Relaxed point defects in SrPMgI (P3m1)

Each is one defect in a periodic cell, named by the atoms that it adds and removes. Nearby atoms may have rearranged, and its site needn't be the most stable one. Unless it was free, the lattice is the bulk crystal's, which may come from another functional.

Rb in place of one Sr atom (I12Mg12P12RbSr11, charge -1), loosely relaxed in r2SCAN:
48
Lattice="8.5994 0 -7.7294 -4.2997 7.4473 -7.7294 4.2997 7.4473 7.7294" pbc="T T T"
I 4.289 4.991 -10.047
I 2.181 8.682 -10.047
I 6.425 8.661 -10.047
Sr 6.477 3.715 -7.806
Sr -0.02 7.425 -7.806
Sr 4.3 7.447 -7.809
Sr 6.441 11.198 -7.805
P 4.321 2.486 -6.104
P 2.166 6.193 -6.067
P 6.456 6.222 -6.069
P -0.006 9.91 -6.105
P 4.282 9.926 -6.066
P 8.588 9.947 -6.103
P 8.606 2.553 -6.005
P -2.088 6.169 -6.002
P 6.389 13.623 -6.004
Mg 6.507 1.216 -5.254
Mg -2.197 8.656 -5.255
Mg 8.598 12.475 -5.254
Mg 0.019 4.947 -5.209
Mg 4.319 4.958 -5.23
Mg 8.611 4.988 -5.209
Mg 2.137 8.679 -5.231
Mg 6.45 8.706 -5.233
Mg 4.278 12.41 -5.208
I 2.351 1.348 -2.446
I 10.553 8.807 -2.448
I -0.012 12.188 -2.449
I 0.017 4.95 -2.305
I 4.32 4.992 -2.327
I 8.599 4.987 -2.306
I 2.158 8.653 -2.329
I 6.412 8.696 -2.332
I 4.277 12.403 -2.306
Sr 2.131 3.699 -0.077
Sr 6.444 3.707 -0.099
Sr 4.298 7.447 -0.095
Sr 8.63 7.444 -0.076
Sr -0.01 7.46 -0.098
Sr 2.137 11.202 -0.076
Sr 6.466 11.174 -0.1
P 2.15 6.222 1.629
P 6.437 6.196 1.63
P 4.317 9.924 1.63
Mg 4.289 4.952 2.47
Mg 2.147 8.707 2.47
Mg 6.469 8.685 2.471
Rb 4.301 7.445 7.331

Rb in place of one Sr atom (I12Mg12P12RbSr11, charge +1), loosely relaxed in r2SCAN:
48
Lattice="8.5994 0 -7.7294 -4.2997 7.4473 -7.7294 4.2997 7.4473 7.7294" pbc="T T T"
I 4.314 5.126 -10.177
I 6.513 8.743 -10.071
I 2.157 8.682 -10.029
Rb 8.223 0.613 -8.118
Sr -0.048 7.384 -7.916
Sr 4.298 7.466 -7.851
Sr 6.404 3.796 -7.79
Sr 6.459 11.208 -7.777
P -2.549 5.973 -6.909
P 4.32 2.475 -6.109
P 2.15 6.17 -6.123
P 6.41 6.252 -6.087
P -0.022 9.907 -6.08
P 4.278 9.899 -6.094
P 8.602 9.855 -6.114
P 6.339 13.646 -6.005
P 8.52 2.733 -5.891
Mg 8.464 12.368 -5.397
Mg 6.449 1.234 -5.181
Mg 4.317 4.95 -5.229
Mg 8.552 5.119 -5.15
Mg 2.156 8.659 -5.247
Mg 6.438 8.697 -5.234
Mg 4.294 12.36 -5.194
Mg 0.563 4.565 -5.068
Mg -2.251 9.287 -5.071
I 10.239 8.96 -2.501
I 2.311 1.35 -2.424
I -0.094 4.95 -2.379
I 2.111 8.502 -2.393
I 4.322 4.924 -2.344
I 8.71 4.991 -2.291
I 6.324 8.597 -2.349
I 4.36 12.286 -2.328
I 0.555 12.686 -1.479
Sr 6.55 11.107 -0.216
Sr 2.087 3.735 -0.142
Sr 6.491 3.692 -0.13
Sr 4.351 7.345 -0.096
Sr -0.021 7.425 -0.079
Sr 8.597 7.407 -0.069
Sr 2.391 10.696 -0.063
P 6.447 6.127 1.678
P 2.167 6.184 1.661
P 4.43 9.761 1.732
Mg 4.308 4.939 2.38
Mg 6.57 8.59 2.517
Mg 2.155 8.604 2.551

Rb in place of one Sr atom (I12Mg12P12RbSr11, atomic moments summing to 0.5 μB), loosely relaxed in r2SCAN:
48
Lattice="8.5994 0 -7.7294 -4.2997 7.4473 -7.7294 4.2997 7.4473 7.7294" pbc="T T T"
I 4.286 5.003 -10.039
I 2.188 8.69 -10.039
I 6.431 8.667 -10.048
Sr 6.478 3.736 -7.824
Sr -0.011 7.43 -7.826
Sr 4.307 7.449 -7.813
Sr 6.453 11.189 -7.833
P 4.326 2.492 -6.105
P 2.16 6.209 -6.067
P 6.452 6.231 -6.073
P -0.006 9.915 -6.096
P 4.29 9.94 -6.064
P 8.589 9.956 -6.105
P 8.609 2.557 -5.996
P -2.09 6.179 -6
P 6.409 13.641 -5.978
Mg 6.469 1.248 -5.205
Mg 0.019 4.928 -5.2
Mg 4.312 4.965 -5.226
Mg 8.589 5.008 -5.201
Mg -2.222 8.647 -5.227
Mg 2.126 8.675 -5.204
Mg 6.455 8.699 -5.22
Mg 4.228 12.386 -5.192
Mg 8.604 12.436 -5.203
I 2.353 1.349 -2.446
I 10.562 8.82 -2.443
I -0.004 12.194 -2.441
I 0.018 4.961 -2.314
I 4.324 5.003 -2.334
I 8.61 4.997 -2.309
I 2.161 8.67 -2.322
I 6.414 8.706 -2.335
I 4.293 12.417 -2.321
Sr 2.135 3.713 -0.106
Sr 6.45 3.724 -0.128
Sr -0.007 7.463 -0.104
Sr 4.3 7.46 -0.108
Sr 8.622 7.471 -0.106
Sr 2.149 11.195 -0.091
Sr 6.464 11.18 -0.102
P 2.157 6.218 1.63
P 6.45 6.206 1.635
P 4.314 9.925 1.625
Mg 4.275 4.953 2.489
Mg 2.145 8.705 2.478
Mg 6.457 8.699 2.481
Rb 4.307 7.463 7.311
